Relaxed crystal structures

Mn2FeGe (I4/mmm), relaxed in r2SCAN:
{"group": "I4/mmm", "cell": {"a": 4.22, "c": 5.835}, "sites": [["Ge", "2a", 0, 0, 0], ["Fe", "2b", 0, 0, 0.5], ["Mn", "4d", 0, 0.5, 0.25]]}

Mn2FeGe (Cmcm), relaxed in r2SCAN:
{"group": "Cmcm", "cell": {"a": 5.606, "b": 8.751, "c": 4.217}, "sites": [["Ge", "4c", 0, 0.3396, 0.25], ["Fe", "4c", 0, 0.8624, 0.25], ["Mn", "8g", 0.2552, 0.1039, 0.25]]}
